Relaxed surfaces of ScHfTi2N4 (C2/m)

Miller indices refer to the conventional cell with roughly a = 20.1 Å, b = 3.1 Å, c = 5.4 Å, beta = 95.0°. A slab's termination, or an adsorbate's site, needn't be the most stable one. Unless it was free, the lattice is the bulk crystal's, which may come from another functional.

A (511) slab (8 Hf, 32 N, 8 Sc and 16 Ti atoms), relaxed in RPBE:
64
Lattice="6.274 0 0 -3.1289 12.4525 0 0 0 21.7613" pbc="T T F"
N 3.103 12.361 7.436
N 0.027 9.121 7.51
N 3.127 9.116 7.509
Sc -1.567 10.722 7.532
N 0.044 12.368 7.485
Sc 1.57 1.55 7.576
Hf 4.718 1.564 7.621
N -0.006 3.113 7.582
N 3.154 3.113 7.577
N 0.009 6.088 7.616
N 3.141 6.087 7.623
Hf 1.591 10.713 7.562
Ti 1.573 4.622 7.82
Ti 4.709 4.644 7.829
Ti 1.585 7.542 7.762
Ti -1.569 7.559 7.767
N 1.574 1.525 9.721
N 4.711 1.526 9.702
N -1.551 10.778 9.695
N 1.568 10.775 9.664
N 4.712 4.542 9.795
N 1.575 4.55 9.79
Ti 0.009 6.039 9.832
Ti 3.139 6.063 9.832
N -1.567 7.569 9.763
N 1.578 7.577 9.756
Hf -0.001 9.161 9.777
Sc 3.153 9.185 9.791
Sc -3.109 12.379 9.791
Hf -0.011 12.393 9.798
Ti 0.034 3.037 9.87
Ti 3.122 3.05 9.869
Ti 1.57 1.486 11.929
Ti 4.714 1.462 11.929
Ti 1.546 4.489 11.892
Ti 4.732 4.475 11.892
N 0.004 2.975 11.972
N 3.141 2.983 11.967
N 0.006 6 12.041
Hf -1.538 7.585 11.963
Sc 1.56 7.599 11.971
Hf -1.548 10.816 11.985
Sc 1.571 10.792 11.97
N 0.018 12.409 11.999
N 3.146 12.401 12.005
N 3.143 5.999 12.06
N 0.002 9.199 12.067
N 3.157 9.203 12.097
Ti 0.007 2.904 13.941
Ti 3.145 2.881 13.932
Ti 0.02 12.419 13.994
Ti 3.139 12.436 13.999
N 1.571 1.437 14.146
N 4.712 1.438 14.138
Hf 3.136 5.961 14.141
N 1.585 4.412 14.179
N 4.7 4.412 14.184
Sc 0.009 5.976 14.186
Sc 0.018 9.256 14.23
Hf 3.133 9.264 14.2
N -1.594 7.609 14.276
N 1.621 7.617 14.325
N -1.577 10.857 14.252
N 1.598 10.862 14.253

A (511) slab with H added as an adsorbate (1 H, 8 Hf, 32 N, 8 Sc and 16 Ti atoms), relaxed in RPBE with the first 32 atoms held:
65
Lattice="6.274 0 0 -3.1289 12.4525 0 0 0 21.7613" pbc="T T F"
N 0.044 12.368 6.235
N 3.103 12.361 6.186
Sc 1.57 1.55 6.326
N -0.006 3.113 6.332
N 3.154 3.113 6.327
N 0.027 9.121 6.26
N 3.127 9.116 6.259
Sc -1.567 10.722 6.282
Hf 1.591 10.713 6.312
Hf 4.718 1.564 6.371
N 0.009 6.088 6.366
N 3.141 6.087 6.373
Ti 1.585 7.542 6.512
Ti -1.569 7.559 6.517
Ti 1.573 4.622 6.57
Ti 4.709 4.644 6.579
N -1.551 10.778 8.445
N 1.568 10.775 8.414
N 1.574 1.525 8.471
N 4.711 1.526 8.452
N 4.712 4.542 8.545
N 1.575 4.55 8.54
N -1.567 7.569 8.513
N 1.578 7.577 8.506
Hf -0.001 9.161 8.527
Sc 3.153 9.185 8.541
Sc -3.109 12.379 8.541
Hf -0.011 12.393 8.548
Ti 0.034 3.037 8.62
Ti 3.122 3.05 8.619
Ti 0.009 6.039 8.582
Ti 3.139 6.063 8.582
Ti 1.543 4.507 10.637
Ti 4.735 4.493 10.64
Ti 1.568 1.488 10.674
Ti 4.714 1.462 10.671
N 0.004 2.981 10.721
N 3.141 2.988 10.717
Hf -1.558 7.613 10.736
Sc 1.577 7.63 10.745
Sc 1.591 10.767 10.742
N 0.016 12.404 10.75
N 0.005 6.008 10.784
N 3.141 6.007 10.809
N -0.001 9.206 10.829
N 3.164 9.208 10.8
Hf -1.574 10.789 10.751
N 3.146 12.402 10.761
Ti 0.005 2.911 12.686
Ti 3.143 2.894 12.676
Ti 0.027 12.437 12.738
Ti 3.139 12.442 12.755
N 1.573 1.441 12.88
N 4.713 1.444 12.875
N 1.583 4.419 12.913
N 4.7 4.419 12.917
Sc 0.011 5.99 12.933
Hf 3.134 5.976 12.896
N -1.59 7.605 12.996
N 1.613 7.614 13.044
Sc 0.013 9.26 13.01
N -1.574 10.869 12.968
N 1.594 10.874 12.986
Hf 3.128 9.279 13.229
H 3.216 9.266 15.139

A (511) slab with H added as an adsorbate (1 H, 8 Hf, 32 N, 8 Sc and 16 Ti atoms), relaxed in RPBE with the first 32 atoms held:
65
Lattice="6.274 0 0 -3.1289 12.4525 0 0 0 21.7613" pbc="T T F"
N 0.044 12.368 6.235
N 3.103 12.361 6.186
Sc 1.57 1.55 6.326
N -0.006 3.113 6.332
N 3.154 3.113 6.327
N 0.027 9.121 6.26
N 3.127 9.116 6.259
Sc -1.567 10.722 6.282
Hf 1.591 10.713 6.312
Hf 4.718 1.564 6.371
N 0.009 6.088 6.366
N 3.141 6.087 6.373
Ti 1.585 7.542 6.512
Ti -1.569 7.559 6.517
Ti 1.573 4.622 6.57
Ti 4.709 4.644 6.579
N -1.551 10.778 8.445
N 1.568 10.775 8.414
N 1.574 1.525 8.471
N 4.711 1.526 8.452
N 4.712 4.542 8.545
N 1.575 4.55 8.54
N -1.567 7.569 8.513
N 1.578 7.577 8.506
Hf -0.001 9.161 8.527
Sc 3.153 9.185 8.541
Sc -3.109 12.379 8.541
Hf -0.011 12.393 8.548
Ti 0.034 3.037 8.62
Ti 3.122 3.05 8.619
Ti 0.009 6.039 8.582
Ti 3.139 6.063 8.582
Ti 1.551 4.495 10.639
Ti 4.731 4.483 10.639
Ti 4.685 1.441 10.68
Ti 1.588 1.474 10.68
N 0.002 2.968 10.722
N 3.141 2.985 10.725
Hf -1.535 7.587 10.714
Sc 1.558 7.6 10.722
Hf -1.532 10.836 10.746
Sc 1.561 10.81 10.737
N 0.007 6.001 10.79
N 3.143 6 10.807
N 0.002 9.204 10.824
N 3.16 9.209 10.847
N 0.019 12.406 10.752
N 3.147 12.407 10.767
Ti 0.003 2.907 12.681
Ti 3.141 2.881 12.691
Ti 3.142 12.444 12.767
N 1.554 1.448 12.864
N 4.727 1.448 12.864
N 1.585 4.416 12.917
N 4.7 4.416 12.923
Sc 0.011 5.976 12.937
Hf 3.136 5.963 12.89
Hf 3.133 9.267 12.948
N -1.592 7.608 13.02
Sc 0.019 9.261 12.999
N -1.593 10.838 12.975
N 1.617 10.842 12.975
Ti 0.026 12.435 12.961
N 1.62 7.614 13.068
H 0.016 12.443 14.742

A (30-1) slab (8 Hf, 32 N, 8 Sc and 16 Ti atoms), relaxed in RPBE:
64
Lattice="3.1375 0 0 0 24.9175 0 0 0 21.7988" pbc="T T F"
N 1.569 1.625 7.485
N 1.569 10.874 7.544
Sc 0 12.498 7.544
N 1.569 14.202 7.473
N 1.569 23.365 7.519
Hf 0 0.025 7.592
Sc 0 3.351 7.577
N 1.569 4.898 7.607
N 1.569 7.861 7.633
N 1.569 17.34 7.595
N 1.569 20.324 7.644
Hf 0 15.773 7.659
Ti 0 6.398 7.838
Ti 0 9.323 7.767
Ti 0 21.78 7.806
Ti 0 18.876 7.85
N 0 0.105 9.688
N 0 3.303 9.72
N 0 12.54 9.711
N 0 15.754 9.738
Hf 1.569 1.733 9.812
N 0 6.321 9.803
Ti 1.569 7.831 9.848
N 0 9.347 9.773
Hf 1.569 10.952 9.785
Sc 1.569 14.136 9.811
N 0 18.776 9.821
N 0 21.804 9.791
Sc 1.569 23.402 9.822
Ti 1.569 4.805 9.862
Ti 1.569 17.285 9.911
Ti 1.569 20.276 9.857
Ti 0 3.252 11.942
Ti 0 6.243 11.888
Ti 0 18.723 11.937
Sc 0 0.126 11.977
N 1.569 1.724 12.008
N 1.569 4.751 11.978
Sc 0 9.391 11.988
Hf 0 12.576 12.014
N 1.569 14.181 12.025
Ti 0 15.696 11.951
N 1.569 17.207 11.996
Hf 0 21.795 11.987
N 1.569 7.774 12.061
N 1.569 10.988 12.088
N 1.569 20.225 12.079
N 1.569 23.423 12.11
Ti 1.569 4.652 13.948
Ti 1.569 1.748 13.993
Ti 1.569 14.205 14.032
Ti 1.569 17.13 13.96
Hf 1.569 7.755 14.14
N 0 3.204 14.155
N 0 6.187 14.204
N 0 15.667 14.165
N 0 18.63 14.192
Sc 1.569 20.177 14.222
Hf 1.569 23.503 14.207
N 0 0.162 14.279
N 0 9.325 14.326
Sc 1.569 11.03 14.254
N 0 12.654 14.255
N 0 21.903 14.314

A (30-1) slab with H added as an adsorbate (1 H, 16 Hf, 64 N, 16 Sc and 32 Ti atoms), relaxed in RPBE with the first 64 atoms held:
129
Lattice="6.2749 0 0 0 24.9175 0 0 0 21.7988" pbc="T T F"
N 1.569 1.625 6.235
N 4.706 1.625 6.235
N 1.569 14.202 6.223
N 4.706 14.202 6.223
Hf 0 0.025 6.342
Hf 3.137 0.025 6.342
Sc 0 3.351 6.327
Sc 3.137 3.351 6.327
N 1.569 10.874 6.294
N 4.706 10.874 6.294
Sc 0 12.498 6.294
Sc 3.137 12.498 6.294
N 1.569 17.34 6.345
N 4.706 17.34 6.345
N 1.569 23.365 6.269
N 4.706 23.365 6.269
N 1.569 4.898 6.357
N 4.706 4.898 6.357
N 1.569 7.861 6.383
N 4.706 7.861 6.383
Hf 0 15.773 6.409
Hf 3.137 15.773 6.409
N 1.569 20.324 6.394
N 4.706 20.324 6.394
Ti 0 9.323 6.517
Ti 3.137 9.323 6.517
Ti 0 6.398 6.588
Ti 3.137 6.398 6.588
Ti 0 18.876 6.6
Ti 3.137 18.876 6.6
Ti 0 21.78 6.556
Ti 3.137 21.78 6.556
N 0 0.105 8.438
N 3.137 0.105 8.438
N 0 3.303 8.47
N 3.137 3.303 8.47
N 0 9.347 8.523
N 3.137 9.347 8.523
Hf 1.569 10.952 8.535
Hf 4.706 10.952 8.535
N 0 12.54 8.461
N 3.137 12.54 8.461
N 0 15.754 8.488
N 3.137 15.754 8.488
N 0 21.804 8.541
N 3.137 21.804 8.541
Hf 1.569 1.733 8.562
Hf 4.706 1.733 8.562
Ti 1.569 4.805 8.612
Ti 4.706 4.805 8.612
N 0 6.321 8.553
N 3.137 6.321 8.553
Ti 1.569 7.831 8.598
Ti 4.706 7.831 8.598
Sc 1.569 14.136 8.561
Sc 4.706 14.136 8.561
N 0 18.776 8.571
N 3.137 18.776 8.571
Ti 1.569 20.276 8.607
Ti 4.706 20.276 8.607
Sc 1.569 23.402 8.572
Sc 4.706 23.402 8.572
Ti 1.569 17.285 8.661
Ti 4.706 17.285 8.661
Ti -0.001 6.253 10.633
Ti 3.138 6.253 10.633
Sc 0.024 0.098 10.742
Sc 3.114 0.098 10.742
Ti 0.001 3.249 10.687
Ti 3.137 3.249 10.687
N 1.569 4.753 10.725
N 4.706 4.753 10.725
Sc 0 9.396 10.737
Sc 3.138 9.396 10.737
Ti 0 15.702 10.694
Ti 3.138 15.702 10.694
N 1.569 17.214 10.744
N 4.706 17.214 10.743
Ti 0 18.744 10.684
Ti 3.138 18.744 10.684
N 1.569 1.723 10.76
N 4.706 1.719 10.755
N 1.569 7.776 10.806
N 4.706 7.776 10.807
N 1.569 10.99 10.836
N 4.706 10.99 10.836
Hf 0 12.576 10.762
Hf 3.138 12.576 10.762
N 1.569 14.187 10.774
N 4.706 14.188 10.775
N 1.569 20.236 10.828
N 4.706 20.236 10.818
Hf 0.018 21.825 10.759
Hf 3.119 21.825 10.759
N 1.569 23.42 10.82
N 4.706 23.43 10.872
Ti 1.569 1.752 12.747
Ti 4.706 1.755 12.732
Ti 1.569 4.659 12.691
Ti 4.706 4.659 12.69
Ti 1.569 17.143 12.702
Ti 4.706 17.142 12.701
Ti 1.569 14.215 12.776
Ti 4.706 14.214 12.775
N 0.001 3.207 12.889
N 3.137 3.207 12.889
N 0 6.19 12.945
N 3.137 6.19 12.945
Hf 1.569 7.759 12.886
Hf 4.706 7.759 12.886
N 0 15.674 12.902
N 3.137 15.674 12.902
N 0.001 18.638 12.927
N 3.136 18.638 12.927
N 3.143 0.174 13.002
N 6.27 0.174 13.002
Sc 1.569 11.033 13.003
Sc 4.706 11.033 13.003
N 0 12.659 12.997
N 3.138 12.659 12.997
Sc 1.569 20.189 12.98
Sc 4.706 20.191 12.964
N 3.149 21.899 13.03
N 6.264 21.899 13.03
Hf 4.706 23.504 12.975
N 0 9.329 13.072
N 3.137 9.329 13.072
Hf 1.569 23.518 13.237
H 1.569 23.485 15.156

A (30-1) slab with H added as an adsorbate (1 H, 16 Hf, 64 N, 16 Sc and 32 Ti atoms), relaxed in RPBE with the first 64 atoms held:
129
Lattice="6.2749 0 0 0 24.9175 0 0 0 21.7988" pbc="T T F"
N 1.569 1.625 6.235
N 4.706 1.625 6.235
N 1.569 14.202 6.223
N 4.706 14.202 6.223
Hf 0 0.025 6.342
Hf 3.137 0.025 6.342
Sc 0 3.351 6.327
Sc 3.137 3.351 6.327
N 1.569 10.874 6.294
N 4.706 10.874 6.294
Sc 0 12.498 6.294
Sc 3.137 12.498 6.294
N 1.569 17.34 6.345
N 4.706 17.34 6.345
N 1.569 23.365 6.269
N 4.706 23.365 6.269
N 1.569 4.898 6.357
N 4.706 4.898 6.357
N 1.569 7.861 6.383
N 4.706 7.861 6.383
Hf 0 15.773 6.409
Hf 3.137 15.773 6.409
N 1.569 20.324 6.394
N 4.706 20.324 6.394
Ti 0 9.323 6.517
Ti 3.137 9.323 6.517
Ti 0 6.398 6.588
Ti 3.137 6.398 6.588
Ti 0 18.876 6.6
Ti 3.137 18.876 6.6
Ti 0 21.78 6.556
Ti 3.137 21.78 6.556
N 0 0.105 8.438
N 3.137 0.105 8.438
N 0 3.303 8.47
N 3.137 3.303 8.47
N 0 9.347 8.523
N 3.137 9.347 8.523
Hf 1.569 10.952 8.535
Hf 4.706 10.952 8.535
N 0 12.54 8.461
N 3.137 12.54 8.461
N 0 15.754 8.488
N 3.137 15.754 8.488
N 0 21.804 8.541
N 3.137 21.804 8.541
Hf 1.569 1.733 8.562
Hf 4.706 1.733 8.562
Ti 1.569 4.805 8.612
Ti 4.706 4.805 8.612
N 0 6.321 8.553
N 3.137 6.321 8.553
Ti 1.569 7.831 8.598
Ti 4.706 7.831 8.598
Sc 1.569 14.136 8.561
Sc 4.706 14.136 8.561
N 0 18.776 8.571
N 3.137 18.776 8.571
Ti 1.569 20.276 8.607
Ti 4.706 20.276 8.607
Sc 1.569 23.402 8.572
Sc 4.706 23.402 8.572
Ti 1.569 17.285 8.661
Ti 4.706 17.285 8.661
Ti 0 6.258 10.634
Ti 3.137 6.258 10.633
Sc 0 0.106 10.739
Ti 0 3.259 10.682
Ti 3.137 3.26 10.681
N 1.568 4.76 10.723
N 4.707 4.76 10.723
Sc 0 9.397 10.737
Sc 3.137 9.397 10.737
Ti 0 15.696 10.693
Ti 3.137 15.695 10.694
N 1.569 17.208 10.741
N 4.706 17.208 10.741
Ti 0 18.732 10.681
Ti 3.137 18.738 10.68
Sc 3.137 0.1 10.761
N 1.571 1.729 10.751
N 4.704 1.729 10.751
N 1.569 7.78 10.808
N 4.706 7.78 10.808
N 1.569 10.99 10.836
N 4.706 10.99 10.836
Hf 0 12.575 10.761
Hf 3.137 12.575 10.761
N 1.569 14.184 10.773
N 4.706 14.184 10.773
N 1.575 20.227 10.816
N 4.7 20.227 10.816
Hf 0 21.807 10.77
Hf 3.137 21.829 10.765
N 1.569 23.425 10.907
N 4.706 23.425 10.907
Ti 1.548 1.764 12.73
Ti 4.727 1.764 12.73
Ti 1.573 4.669 12.69
Ti 4.702 4.669 12.69
Ti 1.57 17.132 12.701
Ti 4.705 17.132 12.701
Ti 1.567 14.209 12.777
Ti 4.707 14.209 12.777
N 0 0.275 12.893
N 0 3.222 12.881
N 3.137 3.222 12.892
N 0 6.197 12.949
N 3.137 6.196 12.948
Hf 1.568 7.764 12.888
Hf 4.707 7.764 12.888
N 0 15.666 12.905
N 3.137 15.667 12.905
N 0 18.62 12.928
N 3.137 18.621 12.923
N 0 21.79 12.942
Sc 1.569 11.034 13.004
Sc 4.706 11.034 13.004
N 0 12.657 13
N 3.137 12.656 12.998
Sc 1.561 20.177 12.964
Sc 4.713 20.177 12.964
N 3.137 0.149 13.063
N 0 9.333 13.075
N 3.137 9.333 13.075
N 3.137 21.92 13.098
Hf 1.526 23.509 13.11
Hf 4.749 23.509 13.11
H 0 23.523 14.674
